Relaxed structures from a DFT study of the reaction Si-H + HCl → Si-Cl + H2 of one molecule with one Si-H bond in hydrogenated amorphous silicon carbide (SiC:H) with 42% H (modelled as Si40C44H60)

They can include metastable forms, forms that only their symmetry keeps from distorting, and reference structures, such as a clean host or a free molecule. Many lattices were held, and may come from another functional. Learned potentials proposed many of the starting structures, and made any amorphous part.

A cell of the film after the reaction, with the volatile product taken out (44 C, 1 Cl, 59 H and 40 Si atoms), relaxed in r2SCAN+rVV10:
144
Lattice="10.943 0.0954 0.0464 0.0958 11.2304 -0.11 0.0471 -0.1086 11.5707" pbc="T T T"
H 4.752 2.063 0.02
Si 9.64 3.044 0.078
C 7.918 3.908 0.088
Si 8.442 5.695 0.073
H 0.805 7.279 0.057
H 7.22 7.848 0.116
H 7.934 10.831 0.127
H 3.113 1.023 0.187
C 6.937 6.793 0.24
H 5.643 10.965 0.252
Si 4.117 4.328 0.386
H 10.116 9.636 0.443
C 10.904 10.383 0.59
Si 1.636 9.476 0.729
Si 3.131 6.854 0.884
C 1.446 7.63 0.87
H 10.663 5.832 1.104
C 4.55 8.046 1.176
Cl 2.424 3.524 1.34
C 6.99 1.747 1.526
C 9.646 5.821 1.511
H 10.664 10.962 1.492
H 6.005 1.259 1.557
Si 6.964 3.663 1.712
C 5.396 4.79 1.694
Si 5.88 6.724 1.749
H 0.965 7.343 1.807
H 0.241 2.55 1.94
C 10.11 2.827 1.88
H 9.504 6.784 2.001
H 2.946 11.163 1.958
H 3.104 5.966 2.069
C 2.567 10.16 2.196
H 7.519 1.318 2.39
H 9.596 1.984 2.357
H 4.901 4.495 2.627
Si 3.931 8.975 2.658
Si 9.595 4.42 2.757
H 10.203 8.466 2.759
H 7.722 7.609 3.042
H 1.909 10.277 3.066
C 7.821 4.189 3.339
H 4.71 1.066 3.421
C 6.769 7.171 3.39
H 3.227 7.855 3.384
C 10.448 8.155 3.779
H 9.393 0.117 3.858
H 10.545 4.692 3.875
H 10.262 7.087 3.894
H 0.588 8.211 3.863
C 5.056 9.65 3.938
H 7.844 3.29 3.982
H 4.671 5.555 4.017
H 0.221 10.833 4.006
H 2.202 1.377 4.154
H 5.38 2.726 4.329
H 7.587 0.397 4.44
Si 7.07 5.615 4.379
Si 5.158 0.189 4.529
C 10.173 10.979 4.521
Si 6.269 8.481 4.703
C 5.244 5.341 4.93
Si 9.662 9.264 5.037
H 2.708 3.654 5.087
C 6.844 0.59 5.222
H 9.3 5.762 5.256
H 2.529 9.002 5.304
H 2.961 6.615 5.408
H 6.919 1.649 5.476
Si 5.025 3.591 5.471
C 7.834 9.098 5.535
Si 3.936 9.472 5.478
Si 2.555 1.365 5.604
H 9.864 2.255 5.64
C 8.345 5.917 5.779
C 3.891 0.103 5.936
H 1.033 5.731 5.856
C 3.188 3.149 5.956
Si 10.201 0.881 6.107
H 0.338 4.137 6.112
Si 4.271 6.446 6.104
H 1.372 10.81 6.134
C 5.059 8.123 6.247
C 1.096 0.633 6.546
Si 7.467 10.709 6.542
C 0.863 4.959 6.615
Si 8.469 7.684 6.657
H 0.162 7.974 6.742
C 10.163 8.624 6.741
C 6.311 3.627 6.839
Si 7.986 4.517 7.076
H 6.54 2.62 7.198
Si 2.47 4.295 7.328
H 10.047 3.048 7.449
H 0.193 5.361 7.382
C 9 0.247 7.481
H 5.363 1.586 7.547
Si 4.574 0.361 7.623
C 3.867 5.53 7.698
C 6.032 10.354 7.843
C 9.146 3.253 8.037
H 1.419 7.05 8.032
Si 5.792 8.454 7.973
H 2.861 9.383 8.068
Si 9.981 9.948 8.12
Si 5.181 4.268 8.207
C 7.522 7.724 8.286
Si 1.42 0.61 8.376
Si 7.786 5.926 8.837
Si 8.725 1.579 8.889
H 0.578 1.717 8.868
H 9.537 3.865 8.858
C 3.269 0.828 8.956
C 0.571 10.383 9.041
C 2.2 3.657 9.086
C 1.736 7.272 9.056
Si 1.934 9.118 9.236
H 1.273 3.127 9.281
Si 3.462 6.534 9.253
Si 3.781 2.674 9.357
Si 8.251 9.117 9.443
C 6.33 4.892 9.521
C 4.904 7.733 9.518
Si 6.602 10.865 9.531
H 2.157 4.555 9.712
H 1.011 6.804 9.726
C 7.078 1.446 9.816
H 10.07 5.305 9.764
C 9.259 5.997 10.001
H 9.679 7.006 9.987
Si 6.59 3.236 10.427
Si 5.64 6.274 10.529
Si 3.507 0.001 10.655
C 9.57 1.363 10.65
Si 10.982 0.181 10.813
H 8.698 8.615 10.764
C 2.779 9.569 10.803
C 5.33 10.524 10.843
H 1.251 0.918 11.032
C 4.812 2.844 10.956
C 3.837 5.764 10.992
Si 4.526 8.84 11.023
H 10.701 3.857 11.077
Si 7.905 0.942 11.484

A cell of the film with the gas or its products, at a minimum along the reaction's path (44 C, 1 Cl, 61 H and 40 Si atoms), relaxed in r2SCAN+rVV10:
146
Lattice="10.943 0.0954 0.0464 0.0958 11.2304 -0.11 0.0471 -0.1086 11.5707" pbc="T T T"
H 4.738 2.166 0.014
H 0.758 7.359 0.015
Si 9.613 3.155 0.054
C 7.885 4 0.071
Si 8.405 5.789 0.062
H 7.189 7.941 0.104
H 7.916 10.923 0.079
H 3.083 1.131 0.161
C 6.902 6.886 0.209
H 5.625 11.069 0.215
Si 4.021 4.424 0.343
H 10.087 9.732 0.4
C 10.877 10.475 0.555
Si 1.606 9.559 0.691
Si 3.116 6.956 0.771
C 1.42 7.711 0.811
H 2.757 3.93 0.964
C 4.523 8.145 1.12
H 10.599 5.959 1.17
C 6.979 1.828 1.492
C 9.567 5.928 1.538
H 10.636 11.044 1.464
H 6.034 1.276 1.587
C 5.329 4.877 1.645
Si 6.887 3.744 1.671
Si 5.831 6.799 1.706
H 0.316 2.896 1.844
C 10.159 2.994 1.847
H 0.974 7.408 1.762
H 3.133 6.018 1.894
H 9.389 6.888 2.021
H 2.905 11.228 1.953
C 2.525 10.221 2.174
H 7.58 1.463 2.34
H 9.819 2.077 2.345
H 4.829 4.589 2.579
Si 3.902 9.044 2.614
H 10.221 8.536 2.729
Si 9.484 4.506 2.763
H 7.674 7.663 3.011
H 1.862 10.324 3.042
C 7.713 4.242 3.302
H 3.22 7.9 3.333
H 4.675 1.139 3.383
C 6.715 7.238 3.357
Cl 1.81 4.976 3.52
H 9.353 0.206 3.826
C 10.453 8.239 3.756
H 7.739 3.345 3.946
H 10.289 7.168 3.876
H 0.587 8.321 3.855
C 5.02 9.723 3.898
H 10.28 4.743 3.982
H 4.63 5.596 3.99
H 0.186 10.926 3.962
H 2.198 1.508 4.146
H 5.304 2.784 4.334
H 2.348 5.894 4.298
H 7.551 0.484 4.392
Si 7.009 5.682 4.35
Si 5.123 0.264 4.493
C 10.14 11.067 4.483
Si 6.24 8.559 4.662
C 5.191 5.401 4.913
Si 9.637 9.349 4.999
C 6.812 0.672 5.178
H 2.684 3.692 5.162
H 9.242 5.852 5.203
H 2.502 9.064 5.267
H 6.88 1.732 5.433
H 2.929 6.712 5.399
Si 3.906 9.546 5.441
Si 4.985 3.653 5.484
C 7.805 9.183 5.492
Si 2.533 1.441 5.601
H 9.856 2.343 5.607
C 8.295 6.004 5.74
C 3.861 0.168 5.903
C 3.172 3.196 6.026
Si 10.177 0.965 6.072
H 0.303 4.305 6.099
H 0.936 5.939 6.071
Si 4.266 6.52 6.093
H 1.339 10.873 6.107
C 5.034 8.201 6.213
C 1.067 0.697 6.513
Si 7.442 10.799 6.501
Si 8.438 7.77 6.617
C 0.816 5.058 6.709
H 0.132 8.066 6.711
C 10.133 8.715 6.707
C 6.294 3.711 6.824
Si 7.966 4.609 7.048
H 6.529 2.709 7.194
C 8.973 0.339 7.445
H 10.026 3.137 7.412
Si 2.443 4.367 7.358
H 5.324 1.677 7.493
H 0.156 5.33 7.54
Si 4.547 0.447 7.588
C 3.842 5.617 7.672
C 6.011 10.448 7.802
Si 5.775 8.551 7.937
C 9.129 3.345 8.004
H 1.404 7.171 7.982
H 2.834 9.498 8.034
Si 9.953 10.04 8.087
Si 5.163 4.357 8.19
Si 1.393 0.703 8.342
C 7.502 7.816 8.251
H 0.558 1.824 8.812
H 9.524 3.956 8.824
Si 7.775 6.019 8.811
C 3.245 0.922 8.923
Si 8.702 1.676 8.857
C 1.721 7.381 9.008
C 0.54 10.482 9.012
C 2.187 3.745 9.119
Si 3.448 6.645 9.206
Si 1.91 9.224 9.203
Si 3.769 2.76 9.347
H 1.261 3.214 9.309
Si 8.223 9.21 9.409
C 6.318 4.988 9.49
C 4.889 7.846 9.472
Si 6.579 10.964 9.492
H 2.152 4.643 9.745
H 0.997 6.902 9.671
C 7.056 1.543 9.778
H 10.049 5.404 9.758
C 9.236 6.094 9.993
H 9.655 7.104 9.982
Si 6.562 3.332 10.403
Si 5.618 6.375 10.481
Si 3.482 0.106 10.625
C 9.548 1.468 10.627
H 8.663 8.709 10.733
Si 10.954 0.28 10.784
C 2.755 9.674 10.771
C 5.306 10.633 10.806
C 4.794 2.937 10.936
C 3.831 5.867 10.903
H 1.223 1.017 10.996
H 10.655 3.973 11.027
Si 4.509 8.948 10.979
Si 7.881 1.037 11.445

A cell of the film with the gas or its products, at a minimum along the reaction's path (44 C, 1 Cl, 61 H and 40 Si atoms), relaxed in r2SCAN+rVV10:
146
Lattice="10.943 0.0954 0.0464 0.0958 11.2304 -0.11 0.0471 -0.1086 11.5707" pbc="T T T"
H 3.051 1.141 0.107
H 4.736 2.122 0.062
Si 9.617 3.127 0.057
C 7.888 3.977 0.106
Si 8.384 5.774 0.086
H 7.899 10.895 0.13
H 7.152 7.924 0.164
C 6.868 6.868 0.286
H 5.589 11.059 0.272
Si 4.019 4.371 0.406
H 10.064 9.717 0.434
C 1.349 7.745 0.647
Si 1.584 9.598 0.645
C 10.845 10.473 0.559
Si 2.997 6.902 0.805
H 2.773 3.854 1.049
H 10.636 5.777 0.958
C 4.402 8.086 1.233
C 9.66 5.879 1.451
H 0.709 7.397 1.453
H 10.622 11.064 1.456
C 7.003 1.814 1.552
H 2.975 0.102 1.671
H 6.052 1.272 1.659
Si 6.928 3.733 1.724
C 5.326 4.843 1.714
H 0.368 2.85 1.8
C 10.212 2.973 1.834
Si 5.787 6.772 1.787
H 2.841 5.937 1.925
H 9.645 6.88 1.868
C 2.594 10.445 1.991
H 7.61 1.442 2.394
H 9.862 2.07 2.351
H 4.833 4.535 2.646
Si 3.756 9.16 2.61
Si 9.601 4.52 2.734
H 9.107 8.651 2.714
H 1.984 10.786 2.833
H 7.643 7.62 3.071
H 10.82 8.6 3.087
C 7.83 4.252 3.323
H 4.634 1.034 3.416
H 3.786 6.807 3.445
C 6.695 7.198 3.427
H 4.509 6.954 3.542
Cl 2.063 8.104 3.539
C 9.835 8.373 3.486
H 9.781 7.302 3.68
H 9.358 0.273 3.823
H 10.528 4.821 3.866
H 7.873 3.35 3.962
C 4.855 9.603 3.991
H 0.145 10.872 4.021
H 4.725 5.347 4.12
H 2.194 1.461 4.166
H 7.489 0.342 4.417
H 5.374 2.701 4.4
Si 7.066 5.639 4.403
Si 5.049 0.164 4.545
C 10.089 11.096 4.508
Si 6.172 8.502 4.734
C 5.306 5.275 5.034
Si 9.5 9.392 4.979
H 2.775 3.704 5.131
C 6.754 0.575 5.194
H 9.306 5.822 5.29
H 6.83 1.645 5.391
H 3.001 6.539 5.434
Si 2.518 1.417 5.623
H 9.797 2.362 5.65
Si 5.071 3.543 5.578
C 7.722 9.168 5.563
Si 3.833 9.474 5.621
C 8.338 5.965 5.794
H 2.436 9.041 5.831
H 1.058 5.759 5.852
C 3.822 0.125 5.963
C 3.203 3.17 6.01
Si 10.134 0.982 6.099
H 0.344 4.176 6.129
Si 4.298 6.426 6.142
H 1.291 10.893 6.128
C 5.032 8.134 6.295
C 1.031 0.72 6.535
C 0.876 5 6.622
Si 8.423 7.748 6.643
H 0.112 8.072 6.629
C 10.104 8.709 6.647
Si 7.386 10.767 6.559
C 6.35 3.603 6.932
Si 7.992 4.566 7.108
H 6.611 2.627 7.347
Si 2.47 4.331 7.358
H 0.206 5.422 7.379
C 8.936 0.328 7.469
H 5.32 1.639 7.507
H 10.063 3.109 7.495
Si 4.528 0.423 7.629
C 3.877 5.546 7.73
H 1.58 7.207 7.839
C 5.975 10.414 7.869
Si 5.768 8.506 8.001
H 2.867 9.522 8.044
C 9.156 3.323 8.071
Si 9.937 10.02 8.066
Si 5.182 4.297 8.254
C 7.499 7.785 8.29
Si 1.375 0.691 8.36
Si 7.757 5.991 8.85
C 3.231 0.91 8.937
Si 8.685 1.649 8.896
H 0.538 1.792 8.868
H 9.543 3.924 8.901
C 1.755 7.362 8.91
C 0.526 10.45 8.998
C 2.181 3.712 9.119
Si 3.451 6.589 9.24
Si 1.913 9.205 9.169
H 1.257 3.176 9.306
Si 3.764 2.732 9.388
H 0.943 6.854 9.437
Si 8.23 9.182 9.429
C 4.88 7.799 9.543
Si 6.565 10.928 9.549
C 6.311 4.96 9.555
H 2.128 4.618 9.732
C 7.038 1.512 9.827
H 10.024 5.385 9.809
C 9.21 6.081 10.02
H 9.634 7.088 10.019
Si 6.554 3.3 10.457
Si 3.473 0.082 10.614
C 9.53 1.434 10.649
Si 5.596 6.335 10.553
C 2.736 9.664 10.737
Si 10.933 0.251 10.776
H 8.686 8.689 10.753
C 5.286 10.592 10.867
H 1.208 0.977 10.995
C 4.787 2.897 10.989
H 10.648 3.922 10.984
C 3.801 5.819 10.971
Si 4.456 8.91 11.032
H 0.88 7.422 11.277
Si 7.876 1.008 11.492

A cell of the film after the reaction, with the volatile product taken out (44 C, 1 Cl, 59 H and 40 Si atoms), relaxed in r2SCAN+rVV10:
144
Lattice="10.943 0.0954 0.0464 0.0958 11.2304 -0.11 0.0471 -0.1086 11.5707" pbc="T T T"
H 4.736 2.122 0.04
Si 9.613 3.131 0.058
C 7.883 3.976 0.093
Si 8.386 5.769 0.064
H 7.152 7.914 0.135
H 7.904 10.898 0.122
H 3.065 1.102 0.172
C 6.873 6.856 0.251
H 5.597 11.037 0.264
Si 4.013 4.37 0.387
H 10.051 9.69 0.381
C 10.837 10.434 0.545
C 1.36 7.681 0.719
Si 1.566 9.531 0.665
Si 3.033 6.872 0.791
H 2.766 3.827 1.005
H 10.618 5.854 1.022
C 4.442 8.07 1.185
C 6.998 1.815 1.542
C 9.617 5.9 1.468
H 10.595 10.998 1.456
H 6.045 1.274 1.64
H 0.795 7.36 1.593
Si 6.916 3.734 1.71
C 5.323 4.841 1.696
H 0.345 2.869 1.823
C 10.189 2.983 1.842
H 2.933 5.828 1.831
Si 5.8 6.765 1.752
H 2.784 0.03 1.915
H 9.535 6.887 1.913
C 2.503 10.274 2.107
H 7.598 1.442 2.387
H 9.84 2.079 2.356
H 4.837 4.548 2.636
Si 3.84 9.097 2.599
Si 9.564 4.528 2.739
H 9.67 8.639 2.676
H 7.631 7.688 3.029
H 1.867 10.435 2.985
C 7.789 4.27 3.322
H 4.642 1.104 3.408
C 6.689 7.241 3.388
H 0.271 8.417 3.468
Cl 2.619 7.637 3.563
C 10.141 8.326 3.615
H 9.343 0.264 3.84
H 10.009 7.255 3.763
H 10.492 4.826 3.871
H 7.823 3.375 3.972
H 4.615 5.638 4.043
C 4.91 9.68 3.951
H 0.148 10.909 4.008
H 2.176 1.452 4.152
H 5.331 2.795 4.323
H 7.513 0.424 4.421
Si 7.021 5.688 4.372
Si 5.075 0.231 4.528
C 10.096 11.096 4.511
Si 6.174 8.537 4.709
C 5.2 5.409 4.945
Si 9.543 9.383 4.998
H 2.67 3.74 5.106
C 6.771 0.633 5.197
H 9.257 5.844 5.24
H 6.835 1.701 5.417
Si 4.988 3.656 5.475
C 7.739 9.182 5.532
Si 2.513 1.445 5.608
H 2.879 6.586 5.638
H 2.41 9.155 5.62
Si 3.84 9.542 5.553
H 9.805 2.361 5.654
C 8.302 5.992 5.764
H 0.985 5.773 5.876
C 3.846 0.182 5.95
C 3.154 3.219 5.963
Si 10.143 0.982 6.104
H 1.308 10.904 6.125
H 0.311 4.178 6.173
Si 4.247 6.485 6.165
C 4.999 8.188 6.264
C 1.042 0.728 6.537
Si 7.397 10.785 6.543
Si 8.413 7.762 6.631
C 0.837 5.014 6.652
H 0.103 8.066 6.659
C 10.101 8.713 6.678
C 6.286 3.679 6.832
Si 7.952 4.588 7.065
H 6.535 2.668 7.165
Si 2.455 4.357 7.35
H 0.176 5.425 7.423
C 8.944 0.327 7.47
H 10.021 3.134 7.486
Si 4.536 0.441 7.632
H 5.336 1.658 7.559
C 3.878 5.555 7.733
H 1.522 7.187 7.884
C 5.982 10.428 7.853
C 9.102 3.328 8.047
Si 5.753 8.527 7.977
H 2.855 9.504 8.052
Si 9.935 10.021 8.084
Si 5.173 4.301 8.225
C 7.483 7.793 8.271
Si 1.378 0.69 8.365
Si 7.752 5.996 8.824
Si 8.676 1.65 8.887
H 0.536 1.789 8.873
H 9.465 3.939 8.882
C 1.74 7.355 8.945
C 3.228 0.901 8.953
C 0.528 10.451 9.007
C 2.179 3.714 9.105
Si 3.446 6.591 9.233
Si 1.908 9.198 9.19
H 1.253 3.179 9.288
Si 3.762 2.732 9.375
Si 8.214 9.182 9.425
C 6.317 4.949 9.525
H 0.952 6.855 9.514
C 4.876 7.802 9.515
Si 6.562 10.929 9.541
H 2.127 4.615 9.724
C 7.039 1.507 9.823
H 10.026 5.385 9.772
C 9.211 6.077 9.995
H 9.632 7.085 9.992
Si 6.554 3.298 10.438
Si 5.599 6.328 10.518
Si 3.467 0.071 10.643
C 9.534 1.438 10.646
H 8.657 8.675 10.747
Si 10.935 0.246 10.784
C 2.733 9.642 10.767
C 3.812 5.813 10.937
C 5.285 10.584 10.858
H 1.21 0.967 11.018
C 4.788 2.899 10.97
H 10.647 3.936 10.999
Si 4.469 8.897 11.013
H 0.824 7.296 11.405
Si 7.877 1.011 11.485

A cell of the film with the gas or its products, at a minimum along the reaction's path (44 C, 1 Cl, 61 H and 40 Si atoms), relaxed in r2SCAN+rVV10:
146
Lattice="10.943 0.0954 0.0464 0.0958 11.2304 -0.11 0.0471 -0.1086 11.5707" pbc="T T T"
H 4.727 2.065 0.02
H 0.746 7.262 0.027
Si 9.597 3.044 0.076
C 7.873 3.896 0.081
Si 8.397 5.684 0.074
H 7.185 7.84 0.117
H 7.905 10.82 0.095
H 3.077 1.029 0.171
C 6.895 6.785 0.222
H 5.615 10.963 0.227
Si 4.061 4.337 0.321
H 10.077 9.631 0.417
C 10.867 10.375 0.569
Si 1.596 9.461 0.704
Si 3.102 6.858 0.796
C 1.407 7.612 0.826
H 2.778 3.796 0.926
C 4.511 8.042 1.135
H 10.593 5.839 1.177
C 6.953 1.725 1.498
C 9.563 5.814 1.548
H 10.628 10.947 1.475
H 5.995 1.19 1.57
Si 6.88 3.64 1.684
C 5.321 4.777 1.656
Si 5.824 6.706 1.72
H 0.958 7.312 1.776
H 0.246 2.683 1.912
C 10.098 2.854 1.878
H 3.105 5.937 1.939
H 9.394 6.775 2.033
H 2.902 11.131 1.957
H 2.371 4.069 2.216
C 2.519 10.127 2.183
H 7.527 1.34 2.356
H 9.683 1.96 2.361
H 4.824 4.491 2.592
Si 3.889 8.944 2.632
H 10.206 8.433 2.742
Si 9.473 4.398 2.781
H 7.668 7.56 3.025
H 1.858 10.236 3.051
C 7.698 4.144 3.315
Cl 1.78 4.452 3.336
H 3.202 7.805 3.347
H 4.668 1.039 3.399
C 6.706 7.139 3.369
H 9.353 0.098 3.836
C 10.438 8.13 3.768
H 10.262 7.061 3.885
H 0.575 8.197 3.866
C 5.014 9.624 3.91
H 7.723 3.246 3.958
H 10.262 4.661 4.002
H 4.592 5.488 4.008
H 0.183 10.816 3.977
H 2.201 1.394 4.159
H 5.303 2.684 4.347
H 7.548 0.382 4.407
Si 6.988 5.582 4.364
Si 5.118 0.162 4.507
C 10.136 10.959 4.495
Si 6.229 8.458 4.678
C 5.173 5.3 4.921
Si 9.63 9.243 5.012
C 6.807 0.571 5.191
H 2.703 3.593 5.18
H 9.225 5.754 5.211
H 2.495 8.97 5.28
H 6.875 1.631 5.446
H 2.907 6.617 5.407
Si 4.982 3.555 5.495
C 7.798 9.081 5.504
Si 3.9 9.443 5.456
Si 2.533 1.337 5.614
H 9.848 2.236 5.613
C 8.279 5.903 5.752
C 3.86 0.065 5.919
H 1.014 5.733 5.903
C 3.179 3.087 6.043
Si 10.172 0.86 6.081
H 0.324 4.125 6.087
Si 4.222 6.426 6.085
H 1.336 10.773 6.118
C 5.028 8.099 6.225
C 1.063 0.596 6.524
Si 7.436 10.696 6.513
C 0.838 4.93 6.628
Si 8.427 7.668 6.63
H 0.123 7.958 6.72
C 10.125 8.608 6.72
C 6.29 3.611 6.836
Si 7.959 4.507 7.059
H 6.521 2.608 7.208
H 10.017 3.029 7.41
Si 2.439 4.266 7.357
H 0.153 5.303 7.398
C 8.968 0.236 7.456
H 5.321 1.575 7.515
Si 4.543 0.344 7.601
C 3.834 5.516 7.682
C 6.006 10.344 7.816
Si 5.766 8.447 7.943
C 9.128 3.244 8.01
H 1.394 7.064 7.992
H 2.825 9.394 8.046
Si 9.945 9.936 8.098
Si 5.152 4.261 8.196
C 7.494 7.713 8.265
Si 1.385 0.598 8.352
H 0.549 1.718 8.825
H 9.534 3.855 8.825
Si 7.768 5.917 8.823
C 3.236 0.819 8.934
Si 8.697 1.574 8.866
C 1.711 7.276 9.018
C 0.531 10.378 9.024
C 2.171 3.647 9.12
Si 3.439 6.543 9.209
Si 1.9 9.12 9.213
Si 3.756 2.659 9.343
H 1.245 3.113 9.309
Si 8.216 9.106 9.421
C 6.307 4.887 9.502
C 4.879 7.743 9.483
Si 6.573 10.859 9.504
H 2.135 4.544 9.746
H 0.989 6.797 9.683
C 7.05 1.439 9.787
H 10.041 5.296 9.77
C 9.229 5.987 10.006
H 9.649 6.997 9.995
Si 6.56 3.228 10.405
Si 5.614 6.281 10.489
Si 3.473 0.002 10.634
C 9.538 1.365 10.639
H 8.659 8.606 10.745
Si 10.944 0.176 10.795
C 2.745 9.571 10.782
C 5.297 10.529 10.817
C 4.787 2.829 10.934
C 3.817 5.772 10.92
H 1.213 0.914 11.009
Si 4.497 8.845 10.99
H 10.654 3.863 11.073
Si 7.869 0.933 11.457

A cell of the film with the gas or its products, at a minimum along the reaction's path (44 C, 1 Cl, 61 H and 40 Si atoms), relaxed in r2SCAN+rVV10:
146
Lattice="10.943 0.0954 0.0464 0.0958 11.2304 -0.11 0.0471 -0.1086 11.5707" pbc="T T T"
H 4.695 2.099 0.029
Si 9.578 3.152 0.025
H 0.685 7.229 -0.019
H 7.861 10.898 0.014
C 7.845 3.993 0.068
Si 8.328 5.789 0.059
H 7.082 7.925 0.144
H 3.002 1.088 0.204
C 6.813 6.864 0.245
H 5.535 11.043 0.254
Si 3.977 4.346 0.398
H 9.957 9.668 0.367
C 10.756 10.396 0.551
Si 1.476 9.457 0.695
Si 3.003 6.859 0.846
C 1.306 7.611 0.793
H 2.73 3.842 1.049
H 10.536 5.945 1.069
C 4.404 8.065 1.181
C 7.098 1.801 1.506
C 9.527 5.942 1.491
H 10.511 10.942 1.472
H 6.214 1.186 1.676
Si 6.902 3.714 1.692
C 5.299 4.812 1.69
H 0.821 7.339 1.734
H 0.342 2.98 1.758
C 10.185 3.031 1.803
Si 5.756 6.751 1.752
H 2.938 5.929 2.01
H 9.39 6.917 1.956
H 7.453 10.03 1.997
H 2.582 11.094 2.122
C 2.308 10.044 2.248
H 7.784 1.492 2.312
H 9.905 2.108 2.323
H 8.015 9.757 2.404
H 4.821 4.508 2.629
Si 9.518 4.541 2.731
Si 3.768 8.961 2.673
H 10.153 8.543 2.757
Cl 4.268 1.341 2.899
H 7.591 7.654 3.034
H 1.6 10.001 3.084
C 7.753 4.252 3.318
C 6.643 7.216 3.391
H 3.17 7.799 3.428
C 10.335 8.211 3.783
H 9.277 0.201 3.861
H 10.45 4.835 3.86
H 10.089 7.154 3.877
H 0.474 8.206 3.917
C 4.899 9.695 3.93
H 7.791 3.354 3.962
H 4.578 5.569 4.023
H 11.048 11.008 4.047
H 1.922 1.457 4.21
H 7.425 0.429 4.384
H 5.396 2.785 4.417
Si 6.974 5.664 4.374
Si 4.999 0.215 4.527
C 10.058 11.052 4.518
Si 6.14 8.532 4.694
C 5.153 5.381 4.939
Si 9.543 9.335 5.027
H 2.634 3.718 5.088
C 6.696 0.64 5.174
H 9.203 5.826 5.26
H 2.384 9.03 5.319
H 6.788 1.697 5.425
H 2.861 6.642 5.405
Si 4.951 3.641 5.512
C 7.709 9.162 5.517
Si 3.788 9.51 5.481
Si 2.396 1.434 5.617
H 9.752 2.322 5.632
C 8.243 5.978 5.774
C 3.737 0.155 5.917
H 0.946 5.786 5.866
C 3.098 3.197 5.956
Si 10.082 0.949 6.106
H 0.248 4.192 6.109
Si 4.171 6.489 6.102
C 4.936 8.179 6.242
H 1.244 10.883 6.163
Si 7.335 10.77 6.521
C 0.963 0.703 6.581
C 0.774 5.009 6.619
Si 8.348 7.749 6.643
C 10.039 8.692 6.731
H 10.979 8.134 6.777
C 6.227 3.685 6.875
Si 7.894 4.586 7.082
H 6.464 2.677 7.226
Si 2.381 4.344 7.331
H 9.966 3.128 7.44
H 0.103 5.408 7.387
C 8.875 0.313 7.462
H 5.216 1.655 7.494
Si 4.442 0.422 7.609
C 3.775 5.579 7.697
C 5.906 10.425 7.828
C 9.064 3.329 8.027
H 1.364 7.137 7.978
Si 5.67 8.52 7.968
H 2.767 9.459 8.071
Si 9.861 10.012 8.111
Si 5.089 4.327 8.226
C 7.399 7.793 8.268
Si 1.305 0.671 8.398
Si 7.677 6.002 8.832
Si 8.63 1.653 8.866
H 0.478 1.775 8.913
H 9.453 3.934 8.855
C 3.159 0.881 8.963
C 1.643 7.333 9.018
C 0.458 10.433 9.035
C 2.11 3.706 9.09
Si 3.363 6.585 9.247
Si 1.831 9.178 9.229
H 1.182 3.176 9.273
Si 3.694 2.724 9.37
Si 8.121 9.184 9.425
C 6.235 4.963 9.529
C 4.793 7.797 9.516
Si 6.488 10.936 9.522
H 0.889 6.855 9.647
H 2.056 4.609 9.707
C 6.991 1.517 9.798
H 9.959 5.407 9.756
C 9.148 6.1 9.99
H 9.565 7.11 9.969
Si 6.499 3.302 10.427
Si 5.527 6.334 10.531
C 9.507 1.45 10.617
Si 3.394 0.059 10.67
Si 10.877 0.227 10.805
H 8.546 8.682 10.753
C 2.661 9.625 10.811
C 5.222 10.583 10.849
C 4.733 2.881 10.962
H 10.597 3.964 10.953
C 3.745 5.799 10.968
Si 4.407 8.893 11.029
H 1.156 0.935 11.053
Si 7.867 1.016 11.434
